Relaxed point defects in MgZn2Se3 (Cc)

Each is one defect in a periodic cell, named by the atoms that it adds and removes. Nearby atoms may have rearranged, and its site needn't be the most stable one. Unless it was free, the lattice is the bulk crystal's, which may come from another functional.

Sb in place of one Se atom (Mg8SbSe23Zn16, charge +3), loosely relaxed in r2SCAN:
48
Lattice="-5.8589 6.1195 6.6437 -5.8589 -6.1195 6.6437 8.2437 6.1195 6.6473" pbc="T T T"
Mg -1.14 -1.121 3.259
Se -2.425 0.969 4.023
Mg -2.393 1.05 6.485
Mg -5.866 -5.221 6.692
Zn -5.919 -1.072 6.73
Zn -2.346 4.972 6.685
Zn 4.631 5.001 6.72
Zn 1.139 2.919 7.258
Se -0.006 4.97 7.403
Se 3.489 2.981 7.532
Se -0.066 0.864 7.575
Se -3.571 3.025 7.595
Se -3.552 -1.249 7.699
Mg -2.728 0.731 9.545
Zn -7.628 -3.052 9.75
Zn -3.287 7.419 9.86
Zn 0.135 9.047 9.919
Zn -7.051 1.021 9.953
Zn 0.133 1.01 10.02
Zn 3.553 3.033 10.03
Mg 0.04 4.961 9.978
Zn 3.446 7.022 9.97
Zn -3.727 3.488 10.078
Sb -3.783 -2.188 10.251
Se -1.047 7.102 10.738
Se -1.275 -1.259 10.815
Se 2.362 0.998 10.786
Se -4.784 1.413 10.782
Se -1.3 2.861 10.794
Se -8.255 2.973 10.838
Se -4.655 5.527 10.847
Se 2.388 9.051 10.833
Se -8.126 -1.029 10.854
Se 2.434 5.008 10.913
Mg -4.675 1.011 13.28
Zn -8.155 2.896 13.273
Zn -1.212 2.899 13.288
Zn -4.643 5.025 13.264
Mg -1.132 7.027 13.264
Zn 2.346 9.046 13.285
Se -2.344 4.929 14.044
Se 1.127 11.03 14.014
Se -9.289 0.908 14.089
Se 1.145 3.024 14.089
Se -5.876 3.102 14.131
Se -2.299 0.9 14.157
Se 1.254 7.057 14.174
Mg -2.311 5.02 16.585

Sb in place of one Se atom (Mg8SbSe23Zn16, charge +2, atomic moments summing to 0.6 μB), relaxed in r2SCAN:
48
Lattice="-5.8589 6.1195 6.6437 -5.8589 -6.1195 6.6437 8.2437 6.1195 6.6473" pbc="T T T"
Mg -1.043 -1.019 3.285
Se -1.569 1.436 4.138
Sb 0.857 2.562 4.288
Mg -5.849 -5.068 6.675
Mg -2.216 1.1 6.666
Zn -5.87 3.054 6.672
Zn -2.332 5.103 6.677
Zn 4.706 5.07 6.669
Zn 1.19 2.926 7.034
Se -3.496 -1.033 7.315
Se 0.013 5.008 7.393
Se 7.035 5.058 7.407
Se -3.535 3.126 7.451
Se 3.533 3.106 7.537
Se 0.118 0.862 7.639
Zn -7.159 -2.449 9.652
Mg -3.618 -0.975 9.831
Zn 3.078 7.195 9.777
Zn -7.052 1.186 9.946
Zn -3.453 2.94 9.903
Zn 3.568 3.074 10.002
Mg 0.029 5.005 9.964
Zn -3.364 6.798 9.968
Zn 0.002 0.905 10.105
Se -4.751 1.059 10.732
Se -1.115 7.152 10.745
Se -1.237 -1.104 10.85
Se 2.338 1.109 10.788
Se -1.176 2.923 10.79
Se -8.237 3.117 10.836
Se -4.544 4.892 10.843
Se 2.466 5.135 10.784
Se 2.306 9.169 10.84
Se -8.25 -0.761 10.858
Zn -1.161 3.083 13.23
Zn 2.422 5.224 13.236
Mg -4.64 1.033 13.261
Zn -8.178 3.033 13.296
Zn -4.629 5.003 13.3
Mg -1.132 7.139 13.287
Se 1.19 3.235 13.978
Se -2.203 1.033 14.12
Se -2.321 5.03 14.063
Se 1.272 7.171 14.145
Se -9.299 1.023 14.181
Se -5.878 3.085 14.155
Zn -5.886 3.084 16.602
Mg -2.375 5.133 16.585

Sb in place of one Se atom (Mg16SbSe47Zn32, charge -1), relaxed in r2SCAN:
96
Lattice="4.6665 0 -13.2892 -14.1026 0 -0.0036 -7.0513 12.2391 -0.0018" pbc="T T T"
Mg -2.437 1.048 -13.274
Zn 1.111 3.028 -13.284
Zn -9.408 5.102 -13.285
Zn -2.366 5.12 -13.275
Zn -9.412 9.128 -13.283
Zn -2.363 9.149 -13.278
Zn -12.936 11.193 -13.291
Sb -7.09 0.997 -12.458
Se -0.049 5.031 -12.515
Se -7.088 5.108 -12.535
Se -10.582 11.106 -12.521
Se -3.633 11.114 -12.53
Se 0.001 1.008 -12.434
Se -10.696 3.175 -12.443
Se -3.562 3.182 -12.433
Se -10.542 7.122 -12.432
Se -3.492 7.135 -12.425
Se -14.161 9.185 -12.43
Se -7.115 9.258 -12.427
Zn -0.004 1.01 -9.965
Zn -10.575 3.093 -9.98
Zn -3.552 3.084 -9.971
Mg -7.084 5.052 -9.994
Mg -0.019 5.067 -9.973
Zn -10.584 7.138 -9.965
Zn -3.543 7.13 -9.959
Zn -14.133 9.209 -9.967
Zn -7.063 9.215 -9.961
Mg -10.617 11.209 -9.978
Mg -3.516 11.198 -9.989
Zn -7.062 1.009 -9.944
Se 2.326 1.083 -9.209
Se -8.252 7.206 -9.203
Se -1.214 7.186 -9.193
Se -4.709 1.093 -9.139
Se -8.292 2.999 -9.063
Se -1.221 2.978 -9.12
Se -11.706 5.114 -9.116
Se -4.667 5.111 -9.106
Se -11.807 9.101 -9.11
Se -4.747 9.109 -9.112
Se -15.238 11.201 -9.058
Se -8.185 11.229 -9.112
Mg -11.757 1.045 -6.666
Zn -1.176 3.027 -6.655
Zn -11.753 5.109 -6.656
Mg -15.288 7.149 -6.658
Mg -8.236 7.179 -6.662
Mg -4.728 1.05 -6.623
Zn -8.255 3.043 -6.628
Zn -4.708 5.106 -6.643
Zn -4.708 9.149 -6.647
Zn -11.764 9.156 -6.644
Zn -15.299 11.205 -6.626
Zn -8.221 11.228 -6.648
Se -2.378 5.023 -5.872
Se -9.431 5.067 -5.879
Se -12.964 11.149 -5.855
Se -5.895 11.156 -5.874
Se -9.35 1.006 -5.785
Se -2.303 1.012 -5.815
Se -12.965 3.139 -5.81
Se -5.932 3.148 -5.774
Se -12.873 7.13 -5.792
Se -5.824 7.132 -5.789
Se -16.498 9.222 -5.798
Se -9.443 9.266 -5.795
Zn -2.367 1.015 -3.364
Zn -9.421 1.011 -3.315
Zn -12.908 3.089 -3.332
Zn -5.898 3.093 -3.309
Mg -9.403 5.097 -3.341
Mg -2.352 5.055 -3.324
Zn -12.916 7.128 -3.323
Zn -5.867 7.14 -3.319
Zn -16.45 9.184 -3.341
Zn -9.39 9.222 -3.324
Mg -12.955 11.19 -3.311
Mg -5.855 11.207 -3.313
Se -0.053 1.092 -2.624
Se -10.589 7.225 -2.559
Se -3.54 7.182 -2.554
Se -7.086 1.087 -2.541
Se -10.593 3.019 -2.519
Se -3.577 2.974 -2.471
Se -14.036 5.103 -2.473
Se -6.991 5.125 -2.462
Se -14.136 9.082 -2.472
Se -7.076 9.113 -2.468
Se -17.536 11.186 -2.503
Se -10.527 11.234 -2.475
Mg -14.27 1.046 -0.077
Zn -10.576 3.05 -0.005
Mg -17.619 7.138 -0.006
Mg -10.563 7.201 -0.008
Zn -10.606 11.221 -0.002

Sb in place of one Se atom (Mg16SbSe47Zn32, atomic moments summing to 0.5 μB), relaxed in r2SCAN:
96
Lattice="4.6665 0 -13.2892 -14.1026 0 -0.0036 -7.0513 12.2391 -0.0018" pbc="T T T"
Mg -2.411 1.05 -13.288
Zn 1.132 3.032 -13.283
Zn -2.36 5.117 -13.284
Zn -9.404 9.134 -13.291
Zn -5.909 11.235 -13.285
Se -3.593 3.17 -12.451
Se -0.045 5.023 -12.51
Se -7.094 5.129 -12.528
Se -10.603 11.12 -12.535
Se -3.571 11.122 -12.508
Sb -6.906 1.009 -12.383
Se 0.022 1.014 -12.433
Se -10.649 3.186 -12.421
Se -10.538 7.131 -12.437
Se -3.49 7.129 -12.431
Se -14.162 9.177 -12.434
Se -7.104 9.278 -12.427
Zn -0.018 1.01 -9.964
Zn -3.566 3.091 -9.983
Mg -7.078 5.072 -9.98
Mg -0.037 5.066 -9.967
Zn -10.591 7.135 -9.968
Zn -3.544 7.132 -9.964
Zn -14.125 9.204 -9.964
Zn -7.076 9.212 -9.961
Mg -10.624 11.198 -9.984
Mg -3.55 11.186 -9.955
Zn -10.602 3.099 -9.945
Zn -7.185 1.009 -9.833
Se -4.769 1.09 -9.197
Se 2.312 1.084 -9.205
Se -8.265 7.208 -9.203
Se -1.218 7.195 -9.198
Se -1.246 2.973 -9.126
Se -11.724 5.12 -9.112
Se -4.665 5.112 -9.11
Se -11.809 9.1 -9.113
Se -4.764 9.096 -9.113
Se -8.198 11.231 -9.119
Se -8.316 3.027 -9.041
Se -15.268 11.178 -9.036
Mg -11.76 1.048 -6.661
Zn -1.19 3.029 -6.659
Mg -15.287 7.149 -6.661
Mg -8.236 7.185 -6.66
Zn -8.228 11.23 -6.654
Mg -4.724 1.052 -6.645
Zn -8.257 3.047 -6.588
Zn -11.756 5.115 -6.649
Zn -4.711 5.108 -6.642
Zn -4.709 9.146 -6.646
Zn -11.766 9.154 -6.643
Zn -15.294 11.203 -6.587
Se -2.381 5.027 -5.88
Se -9.434 5.073 -5.876
Se -12.954 11.155 -5.86
Se -5.9 11.155 -5.889
Se -9.354 1.007 -5.772
Se -2.3 1.013 -5.8
Se -12.974 3.142 -5.824
Se -5.926 3.145 -5.775
Se -12.875 7.135 -5.791
Se -5.824 7.131 -5.788
Se -16.499 9.219 -5.799
Se -9.446 9.27 -5.799
Zn -12.908 3.114 -3.361
Zn -9.399 1.01 -3.307
Zn -2.345 1.016 -3.343
Zn -5.876 3.093 -3.309
Mg -9.387 5.116 -3.343
Mg -2.352 5.062 -3.335
Zn -12.909 7.136 -3.326
Zn -5.859 7.135 -3.322
Zn -16.432 9.167 -3.349
Zn -9.392 9.222 -3.334
Mg -12.93 11.194 -3.314
Mg -5.857 11.179 -3.34
Se 0.003 1.093 -2.588
Se -10.586 7.229 -2.558
Se -3.536 7.185 -2.551
Se -7.069 1.088 -2.546
Se -10.594 3.027 -2.542
Se -3.553 2.975 -2.463
Se -14.036 5.112 -2.485
Se -6.979 5.121 -2.462
Se -14.125 9.09 -2.472
Se -7.079 9.102 -2.476
Se -17.538 11.179 -2.519
Se -10.503 11.238 -2.462
Mg -14.325 1.061 -0.078
Zn -10.588 3.15 -0.08
Zn -17.607 11.113 -0.061
Zn -14.069 5.132 -0.025
Mg -17.613 7.124 -0.011
Mg -10.559 7.22 -0.015
Zn -7.022 9.123 -0.012
